Relaxed crystal structures

Bi2W2O9 (Pbcn), relaxed in r2SCAN:
{"group": "Pbcn", "cell": {"a": 23.837, "b": 5.437, "c": 5.458}, "sites": [["Bi", "8d", 0.1963, 0.2282, 0.134], ["W", "8d", 0.0764, 0.2543, 0.6666], ["O", "4c", 0, 0.6911, 0.25], ["O", "8d", 0.0655, 0.0423, 0.4256], ["O", "8d", 0.0879, 0.4695, 0.9937], ["O", "8d", 0.1514, 0.1809, 0.7269], ["O", "8d", 0.2498, 0.0121, 0.414]]}
